Relaxed crystal structures

Tb2Ir2Pb (C2/c), relaxed in r2SCAN:
{"group": "C2/c", "cell": {"a": 10.183, "b": 5.522, "c": 8.159, "beta": 105.42}, "sites": [["Tb", "8f", 0.1459, 0.1676, 0.1495], ["Ir", "8f", 0.1429, 0.3589, 0.4973], ["Pb", "4e", 0, 0.68, 0.25]]}

Tb2MgIr2 (C2/c), relaxed in r2SCAN:
{"group": "C2/c", "cell": {"a": 10.189, "b": 5.437, "c": 8.06, "beta": 108.11}, "sites": [["Tb", "8f", 0.1457, 0.1538, 0.1471], ["Ir", "8f", 0.1399, 0.3445, 0.5167], ["Mg", "4e", 0, 0.6319, 0.25]]}

Tb2Ir2Ga (C2/c), relaxed in r2SCAN:
{"group": "C2/c", "cell": {"a": 10.005, "b": 5.429, "c": 7.691, "beta": 104.02}, "sites": [["Tb", "8f", 0.1452, 0.1512, 0.1481], ["Ir", "8f", 0.1353, 0.3556, 0.5079], ["Ga", "4e", 0, 0.6322, 0.25]]}

Tb2Ir2Be (C2/c), relaxed in r2SCAN:
{"group": "C2/c", "cell": {"a": 10.061, "b": 5.391, "c": 7.165, "beta": 102.67}, "sites": [["Tb", "8f", 0.1468, 0.136, 0.1479], ["Ir", "8f", 0.1279, 0.3664, 0.5119], ["Be", "4e", 0, 0.5912, 0.25]]}

Tb2Ir2Hg (C2/c), relaxed in r2SCAN:
{"group": "C2/c", "cell": {"a": 10.113, "b": 5.402, "c": 8.301, "beta": 109.08}, "sites": [["Tb", "8f", 0.1442, 0.1637, 0.1474], ["Ir", "8f", 0.1431, 0.3393, 0.5189], ["Hg", "4e", 0, 0.6745, 0.25]]}

Tb2Ir2Hg (C2/c), relaxed in PBEsol:
{"group": "C2/c", "cell": {"a": 9.967, "b": 5.366, "c": 8.243, "beta": 108.87}, "sites": [["Tb", "8f", 0.1452, 0.1613, 0.1481], ["Ir", "8f", 0.1415, 0.3428, 0.5176], ["Hg", "4e", 0, 0.6761, 0.25]]}

Tb2Ir2Sn (C2/c), relaxed in r2SCAN:
{"group": "C2/c", "cell": {"a": 10.069, "b": 5.517, "c": 8.023, "beta": 104.47}, "sites": [["Tb", "8f", 0.1466, 0.1582, 0.1489], ["Ir", "8f", 0.1402, 0.36, 0.4995], ["Sn", "4e", 0, 0.6602, 0.25]]}

Tb2Ir2Si (C2/c), relaxed in r2SCAN:
{"group": "C2/c", "cell": {"a": 9.751, "b": 5.496, "c": 7.543, "beta": 102.5}, "sites": [["Tb", "8f", 0.1499, 0.1373, 0.1496], ["Ir", "8f", 0.1285, 0.3648, 0.5055], ["Si", "4e", 0, 0.6113, 0.25]]}

Tb2Ir2In (C2/c), relaxed in r2SCAN:
{"group": "C2/c", "cell": {"a": 10.175, "b": 5.474, "c": 8.16, "beta": 107.33}, "sites": [["Tb", "8f", 0.1447, 0.1596, 0.1476], ["Ir", "8f", 0.1422, 0.346, 0.5125], ["In", "4e", 0, 0.6541, 0.25]]}

Tb2Ir2Hg (Immm), relaxed in r2SCAN:
{"group": "Immm", "cell": {"a": 4.427, "b": 5.923, "c": 8.163}, "sites": [["Tb", "4i", 0, 0, 0.2897], ["Hg", "2b", 0, 0.5, 0.5], ["Ir", "4g", 0, 0.2916, 0]]}
